Relaxed surfaces of BaOs2B2 (I4/mmm)

Miller indices refer to the conventional cell with roughly a = 4.0 Å, c = 11.2 Å. A slab's termination, or an adsorbate's site, needn't be the most stable one. Unless it was free, the lattice is the bulk crystal's, which may come from another functional.

A (001) slab (12 B, 6 Ba and 12 Os atoms), relaxed in r2SCAN:
30
Lattice="5.7282 0 0 0 5.7282 0 0 0 32.631" pbc="T T F"
Ba 0 0 8.212
B 2.864 0 10.137
B 0 2.864 10.137
Os 1.435 1.435 10.707
Os 4.293 1.435 10.707
Os 1.435 4.293 10.707
Os 4.293 4.293 10.707
B 0 0 11.315
B 2.864 2.864 11.271
Ba 2.864 0 13.499
Ba 0 2.864 13.499
B 0 0 15.739
B 2.864 2.864 15.737
Os 1.432 1.432 16.315
Os 4.296 1.432 16.315
Os 1.432 4.296 16.315
Os 4.296 4.296 16.315
B 2.864 0 16.894
B 0 2.864 16.892
Ba 0 0 19.132
Ba 2.864 2.864 19.132
B 0 2.864 21.316
B 2.864 0 21.36
Os 1.435 1.429 21.924
Os 4.293 1.429 21.924
Os 1.435 4.299 21.924
Os 4.293 4.299 21.924
B 0 0 22.494
B 2.864 2.864 22.494
Ba 0 2.864 24.419

A (112) slab (12 B, 6 Ba and 12 Os atoms), relaxed in r2SCAN:
30
Lattice="5.7282 0 0 0 6.2991 0 0 0 30.5815" pbc="T T F"
B 0 2.89 8.238
Ba 2.864 5.086 8.312
Os 1.475 1.808 9.02
Os 4.253 1.808 9.02
B 0 0.653 9.931
B 2.864 1.726 10.586
Ba 0 3.728 11.318
Os 1.433 0.511 11.498
Os 4.295 0.511 11.498
B 2.864 5.646 12.487
B 0 0.404 13.031
Ba 2.864 2.391 13.978
Os 1.432 5.532 14.023
Os 4.296 5.532 14.023
B 0 4.364 15.024
B 2.864 5.417 15.557
Ba 0 1.091 16.604
Os 1.432 4.25 16.559
Os 4.296 4.25 16.559
B 2.864 3.079 17.551
B 0 4.136 18.095
Os 1.431 2.972 19.084
Os 4.297 2.972 19.084
Ba 2.864 6.054 19.264
B 0 1.756 19.996
B 2.864 2.83 20.65
Os 1.389 1.675 21.562
Os 4.339 1.675 21.562
B 2.864 0.593 22.344
Ba 0 4.695 22.27

A (101) slab (8 B, 4 Ba and 8 Os atoms), relaxed in r2SCAN:
20
Lattice="4.0504 0 0 -2.0252 5.9647 0 0 0 29.5255" pbc="T T F"
B 2.025 1.583 8.004
Os 0 2.02 8.304
Ba 2.025 4.816 8.578
Os 2.025 1.272 10.08
B 0 1.829 10.289
B 0 5.934 11.725
Os 0 0.533 11.919
Ba 2.025 3.237 12.77
Os 0 5.851 13.822
B 0 0.436 14.008
B 0 4.617 15.518
Os 2.025 5.166 15.704
Ba 2.025 1.816 16.755
Os 0 4.52 17.606
B 2.025 5.084 17.8
B 0 3.224 19.237
Os 2.025 3.781 19.445
Ba 2.025 0.237 20.948
Os 0 3.033 21.222
B 2.025 3.47 21.522

A (213) slab (14 B, 7 Ba and 14 Os atoms), relaxed in r2SCAN:
35
Lattice="6.2991 0 0 1.3022 8.9629 0 0 0 26.3968" pbc="T T F"
Ba 5.151 2.272 7.976
Os 1.741 0.812 8.22
B 2.986 4.918 8.533
B 1.989 8.046 8.569
Os 1.821 3.382 8.88
Ba 5.071 7.417 9.286
Os 1.829 6.191 9.53
B 1.817 1.575 10.032
B 6.891 4.501 10.087
Os 1.878 8.876 10.479
Os 0.486 2.689 11.214
Ba 3.701 4.075 11.533
B 1.731 7.064 11.459
B 5.642 1.024 11.746
Os 6.844 5.424 11.976
Os 6.797 8.147 12.775
B 6.741 3.62 13.071
Ba 2.392 0.568 13.198
B 5.645 6.478 13.326
Os 5.589 1.951 13.622
Os 5.542 4.674 14.421
B 5.441 0.111 14.651
B 4.356 3.034 14.937
Ba 2.386 6.023 14.863
Os 5.602 7.409 15.183
Os 4.209 1.222 15.918
B 5.495 5.597 16.31
B 4.27 8.523 16.365
Os 4.258 3.907 16.866
Ba 1.016 2.681 17.111
Os 4.266 6.716 17.517
B 4.098 2.052 17.827
B 3.101 5.18 17.864
Os 3.044 0.323 18.177
Ba 7.235 7.826 18.421

A (105) slab (24 B, 12 Ba and 24 Os atoms), relaxed in r2SCAN:
60
Lattice="8.1008 0 0 -2.0252 11.5764 0 0 0 27.5779" pbc="T T F"
Ba 0.007 0.641 7.896
Os 2.028 4.92 8.794
Os 6.072 4.908 8.788
B 2.041 2.906 8.984
B 6.06 2.898 8.983
B 0 5.257 9.197
B 4.051 5.219 9.284
Os 0.001 3.144 9.466
Os 4.05 3.129 9.512
Ba 2.024 8.025 9.81
Ba 6.077 7.918 9.869
Os 2.025 1.328 10.397
Os 6.077 1.324 10.396
B 0.012 10.844 10.734
B 4.039 10.84 10.733
B 0 1.601 10.908
B 4.051 1.601 10.92
Os 6.076 11.079 11.215
Os 2.025 11.115 11.276
Ba 2.03 4.488 11.88
Ba 6.07 4.453 11.894
Os 0.001 9.314 12.194
Os 4.05 9.312 12.194
B 2.026 9.625 12.725
B 6.075 9.604 12.692
B 0.004 7.288 12.764
B 4.046 7.283 12.757
Os 6.075 7.584 13.241
Os 2.026 7.599 13.256
Ba 6.074 0.934 13.793
Ba 2.026 0.961 13.785
Os 0 5.887 14.337
Os 4.05 5.872 14.322
B 2.029 6.188 14.821
B 6.071 6.183 14.814
B 4.05 3.847 14.853
B 0 3.867 14.886
Os 2.026 4.16 15.383
Os 6.075 4.157 15.383
Ba 0.006 9.018 15.684
Ba 4.045 8.983 15.698
Os 4.05 2.356 16.301
Os 0 2.392 16.363
B 0 0.294 16.67
B 4.05 0.294 16.658
B 2.037 2.631 16.845
B 6.064 2.628 16.844
Os 2.024 0.571 17.181
Os 6.076 0.567 17.18
Ba -0.001 5.554 17.709
Ba 4.052 5.446 17.768
Os 2.026 10.342 18.066
Os 6.075 10.328 18.112
B 2.025 8.252 18.294
B 6.076 8.214 18.381
B 0.015 10.574 18.595
B 4.035 10.565 18.594
Os 0.004 8.563 18.79
Os 4.047 8.551 18.784
Ba -0.007 1.254 19.682

A (215) slab (16 B, 8 Ba and 16 Os atoms), relaxed in r2SCAN:
40
Lattice="8.5141 0 0 -3.6969 7.6696 0 0 0 27.0572" pbc="T T F"
Ba -0.358 3.083 8.274
B -1.572 6.261 8.394
Os 5.187 5.356 8.467
Os 1.389 0.273 9.177
B 4.326 6.972 9.299
B 4.125 3.795 9.384
Ba 4.802 0.257 9.563
Os 2.374 2.753 9.789
Os 3.198 5.445 10.348
B 1.452 4.392 10.71
B 1.258 1.336 10.942
Os 7.883 0.406 11.08
Ba -1.97 5.487 11.402
Os 0.365 2.976 11.796
B 7.034 2.018 12.1
B 3.148 6.576 12.112
Os 1.349 5.564 12.48
Ba 3.723 2.995 12.739
Os 5.992 0.515 13.14
B 0.479 7.176 13.483
B 0.327 4.083 13.574
Os 7.025 3.074 13.917
Ba 0.781 0.593 14.318
Os -0.543 5.695 14.577
B 6.172 4.682 14.945
B 5.983 1.571 14.957
Os 4.138 0.613 15.261
Ba 2.777 5.771 15.655
Os 5.135 3.183 15.977
B 3.245 2.253 16.115
B -0.646 6.866 16.348
Os -2.391 5.813 16.71
Os 2.129 0.835 17.268
Ba -0.298 3.332 17.494
B -3.318 7.463 17.673
B 4.994 4.286 17.758
Os 3.114 3.315 17.88
Os 4.134 5.902 18.59
B 2.378 4.997 18.663
Ba 4.862 0.506 18.783

A (316) slab (20 B, 10 Ba and 20 Os atoms), relaxed in r2SCAN:
50
Lattice="8.5141 0 0 -0.8065 10.2299 0 0 0 25.7164" pbc="T T F"
Ba 2.421 5.277 7.894
B 2.416 1.469 8.402
Os 4.138 2.635 8.377
Os -0.465 7.521 8.351
B 1.305 8.396 8.388
Ba 7.703 2.404 8.896
B 7.034 5.854 9.083
Os 0.549 10.058 9.158
Os 5.27 4.855 9.322
B 7.154 9.036 9.321
Ba 3.938 9.826 9.673
Os 6.117 7.396 10.242
Os 2.332 2.244 10.33
B 4.211 3.243 10.25
B 4.337 6.344 10.449
B 1.244 0.642 11.101
Os 7.098 9.901 11.235
Os 3.265 4.763 11.331
Ba 0.951 7.295 11.273
B 1.451 3.731 11.497
B 6.075 8.269 12.119
Os 0.348 2.124 12.298
Ba 6.581 4.705 12.337
Os 4.272 7.205 12.384
B 7.021 1.11 12.461
B 3.263 5.575 13.256
Os 5.206 9.71 13.332
Ba 3.703 1.98 13.379
Os 1.422 4.561 13.419
B 3.403 8.646 13.597
B 0.319 2.954 14.22
Os 7.019 1.922 14.385
Ba 0.012 9.62 14.444
Os 2.38 7.013 14.481
B 0.526 6.043 14.615
B 5.947 0.341 15.268
Os 7.952 4.441 15.386
B 6.073 3.442 15.466
Os 3.361 9.519 15.475
Ba 5.54 7.089 16.044
Os 5.015 1.83 16.395
B 2.324 7.879 16.396
B 3.25 0.831 16.634
Os 0.414 6.857 16.558
Ba 2.581 4.281 16.821
Os 6.146 4.05 17.34
B 7.868 5.216 17.314
B -0.341 8.519 17.328
Os 1.428 9.394 17.365
Ba 7.863 1.408 17.822

A (314) slab (18 B, 9 Ba and 18 Os atoms), relaxed in r2SCAN:
45
Lattice="6.2991 0 0 2.6045 12.5409 0 0 0 26.2863" pbc="T T F"
Os 1.794 0.391 8.239
Ba 5.144 1.844 8.215
B 3.353 11.19 8.399
B 3.045 4.363 9.125
Os 1.816 2.847 9.235
Os 3.096 9.249 9.215
Ba 6.462 10.452 9.223
B 2.062 7.448 9.465
B 1.803 0.93 10.142
Ba 5.084 6.713 10.122
Os 1.859 5.525 10.221
Os 3.181 11.784 10.377
B 6.876 3.815 10.568
B 3.039 9.835 11.126
Os 1.889 8.089 11.444
Os 0.472 1.875 11.453
B 5.617 0.151 11.762
Ba 3.643 3.246 12.09
B 1.748 6.166 12.235
Os 6.827 4.503 12.55
Os 8.098 10.727 12.551
B 6.967 8.977 12.876
Ba 4.997 12.044 13.143
B 6.722 2.57 13.41
Os 5.59 0.82 13.735
Os 6.861 7.045 13.736
B 5.641 5.381 14.051
Ba 3.746 8.301 14.197
B 8.071 11.396 14.524
Os 5.5 3.459 14.843
Os 6.917 9.672 14.833
B 4.351 1.713 15.16
B 6.813 7.732 15.719
Os 6.813 12.304 15.909
Os 5.53 6.022 16.065
B 5.586 10.617 16.144
Ba 2.305 4.834 16.164
B 5.327 4.099 16.822
Ba 0.928 1.095 17.063
Os 4.293 2.298 17.071
Os 5.573 8.7 17.052
B 4.344 7.185 17.161
B 4.036 0.357 17.888
Os 5.595 11.157 18.048
Ba 2.245 9.704 18.071

A (103) slab (12 B, 6 Ba and 12 Os atoms), relaxed in r2SCAN:
30
Lattice="4.0504 0 0 -2.0252 8.2698 0 0 0 30.9132" pbc="T T F"
Os 2.025 1.972 8.231
Ba 2.025 5.345 8.5
B 0 2.389 8.595
B 2.025 0.032 8.821
Os 0 0.375 9.283
Os 0 7.069 10.567
B 2.025 7.501 11.006
Ba 2.025 2.308 11.305
B 0 5.255 11.605
Os 2.025 5.669 12.016
Os 0 4.241 13.443
B 2.025 4.64 13.856
Ba 0 7.616 14.025
B 0 2.358 14.356
Os 2.025 2.749 14.79
Os 0 1.23 16.123
B 2.025 1.621 16.557
Ba 0 4.633 16.889
B 2.025 7.609 17.057
Os 0 8.008 17.471
Os 2.025 6.579 18.897
B 0 6.994 19.308
Ba 0 1.671 19.609
B 2.025 4.748 19.907
Os 0 5.179 20.347
Os 2.025 3.604 21.631
B 0 3.947 22.092
B 2.025 1.59 22.319
Ba 2.025 6.903 22.414
Os 0 2.007 22.682

A (114) slab (24 B, 12 Ba and 24 Os atoms), relaxed in r2SCAN:
60
Lattice="8.5141 0 0 -3.8538 10.7887 0 0 0 27.8243" pbc="T T F"
Ba 1.152 0.413 7.373
B 2.99 4.262 8.707
B 1.188 9.405 8.685
Os 1.238 5.103 9.011
Os 0.367 7.638 9.016
Os 2.363 2.426 9.186
Os -0.475 10.419 9.16
Ba 5.732 2.166 9.546
B 0.482 3.231 9.53
B -1.409 8.602 9.521
Ba 3.858 7.358 9.557
B 2.16 0.764 10.472
B 0.316 6.197 10.519
Os 0.295 1.617 10.881
Os -2.595 9.719 10.871
Os -0.584 4.356 10.984
Os -1.542 7.052 10.974
B 4.092 10.581 11.442
B 6.107 5.226 11.507
Ba 2.728 4.036 11.899
Ba 0.841 9.408 11.853
B -0.688 2.772 12.339
B -2.626 8.207 12.335
Os 6.952 0.959 12.892
Os 6 3.661 12.904
Os 5.031 6.369 12.898
Os 4.062 9.05 12.889
B 5.149 1.834 13.505
B 3.21 7.234 13.497
Ba 1.782 0.616 13.868
Ba -0.168 6.043 13.956
B 4.979 4.825 14.32
B 3.063 10.213 14.328
Os 5.097 0.29 14.926
Os 4.127 2.998 14.92
Os 3.175 5.7 14.932
Os 2.212 8.397 14.936
B 2.301 3.887 15.485
B 0.385 9.24 15.489
Ba 7.399 2.623 15.925
Ba 5.432 8.04 15.971
B 4.02 1.433 16.317
B 2.181 6.866 16.382
Os 2.197 2.303 16.84
Os 1.318 5.042 16.944
Os -0.699 10.395 16.85
Os 0.354 7.728 16.953
B 1.298 0.462 17.305
B -0.547 5.895 17.352
B 1.131 3.428 18.295
Ba 4.395 4.493 18.278
B -0.832 8.845 18.304
Ba 2.415 10.089 18.267
Os -0.75 4.233 18.639
Os -1.765 7.028 18.664
Os 0.375 1.556 18.814
Os -2.608 9.81 18.808
B 7.137 2.397 19.117
B 5.085 8.042 19.14
Ba 0.461 6.246 20.451

A (102) slab (14 B, 7 Ba and 14 Os atoms), relaxed in r2SCAN:
35
Lattice="4.0504 0 0 0 13.8393 0 0 0 26.3265" pbc="T T F"
B 0 6.229 8.092
Ba 2.025 3.452 8.181
Os 2.025 0.249 8.536
Os 2.025 6.584 8.479
B 0 0.711 8.843
Ba 0 9.273 9.418
B 2.025 12.261 9.41
Os 0 12.682 9.811
Os 0 5.47 10.052
B 2.025 5.977 10.379
Os 2.025 11.345 11.323
B 0 3.854 11.385
Ba 2.025 1.022 11.582
Os 2.025 4.366 11.698
B 0 11.831 11.696
B 2.025 9.689 12.612
Os 0 10.167 12.933
Ba 0 6.727 13.163
Os 0 3.286 13.393
B 2.025 3.764 13.715
B 0 1.623 14.631
Os 2.025 9.087 14.628
Ba 2.025 12.431 14.744
B 0 9.599 14.941
Os 2.025 2.108 15.003
B 2.025 7.476 15.947
Os 0 7.983 16.274
Os 0 0.771 16.516
B 2.025 1.193 16.917
Ba 0 4.18 16.909
B 0 12.742 17.483
Os 2.025 6.869 17.848
Os 2.025 13.204 17.79
Ba 2.025 10.002 18.145
B 0 7.224 18.234

A (217) slab (36 B, 18 Ba and 36 Os atoms), relaxed in r2SCAN:
90
Lattice="9.057 0 0 1.8114 16.9316 0 0 0 26.6038" pbc="T T F"
Ba 2.847 14.157 6.803
B 8.95 12.114 8.433
Os 7.252 13.152 8.364
Os 6.327 4.647 8.531
B 8.077 3.701 8.62
Ba 6.791 9.582 8.843
Ba 5.818 1.254 8.898
Os 9.097 5.339 9.033
B 7.256 6.358 9.041
B 8.174 14.847 8.965
Os 9.937 13.707 9.073
B 5.406 13.351 9.283
B 4.416 4.915 9.38
Os 2.633 5.932 9.527
Os 3.632 14.356 9.599
Os 6.313 15.209 9.935
Ba 1.802 2.623 10.028
Os 5.374 6.723 10
Ba 2.684 11.006 10.076
B 4.476 16.171 10.133
B 3.547 7.695 10.157
B 1.815 14.719 10.635
Os 9.062 15.846 10.608
B 0.899 6.198 10.695
Os 8.144 7.326 10.7
Os 2.7 16.495 11.204
Os 1.792 7.97 11.275
B 8.16 0.637 11.354
B 9.066 9.059 11.385
Ba 8.089 12.58 11.473
Ba 7.199 4.145 11.569
B 6.303 7.64 11.637
B 7.229 16.12 11.57
Os 3.614 0.26 11.734
Os 4.51 8.703 11.778
Os 6.337 0.902 12.38
Os 7.241 9.364 12.386
B 4.526 1.955 12.552
Ba 3.596 5.387 12.642
B 5.424 10.411 12.56
Ba 4.512 13.858 12.596
B 1.812 0.474 12.824
B 2.716 8.921 12.879
Os 9.059 1.552 13.015
Os 9.97 10.009 13.017
Os 2.715 2.191 13.589
Os 3.615 10.665 13.587
B 1.813 11.753 13.725
B 0.905 3.269 13.78
Ba 9.074 6.817 14.007
B 8.162 10.264 14.044
Ba 9.99 15.288 13.962
B 7.248 1.788 14.051
Os 5.437 2.84 14.224
Os 6.344 11.311 14.217
Os 9.075 11.971 14.826
Os 8.16 3.483 14.869
B 6.356 4.555 15.034
B 7.282 13.034 14.967
Ba 6.386 16.53 15.035
Ba 5.497 8.095 15.131
B 3.614 3.106 15.25
B 4.52 11.615 15.219
Os 2.736 12.705 15.329
Os 1.829 4.179 15.399
Os 5.442 13.349 15.904
B 3.63 14.477 15.909
Os 4.524 4.829 15.996
B 2.713 5.956 15.969
B 10.038 12.98 16.446
B 9.109 4.504 16.471
Ba 1.844 9.668 16.527
Ba 0.915 1.12 16.576
Os 8.212 13.952 16.604
Os 7.272 5.466 16.668
Os 0.896 6.318 17.005
Os 1.895 14.743 17.076
B 9.169 15.76 17.224
B 8.18 7.324 17.321
Os 3.648 6.967 17.531
B 5.411 5.828 17.639
B 6.329 14.316 17.563
Os 4.488 15.336 17.571
Ba 5.956 2.489 17.705
Ba 6.794 11.093 17.761
B 3.697 0.042 17.984
Os 7.259 16.028 18.073
Os 6.334 7.522 18.24
B 4.635 8.561 18.171
Ba 1.681 6.518 19.8
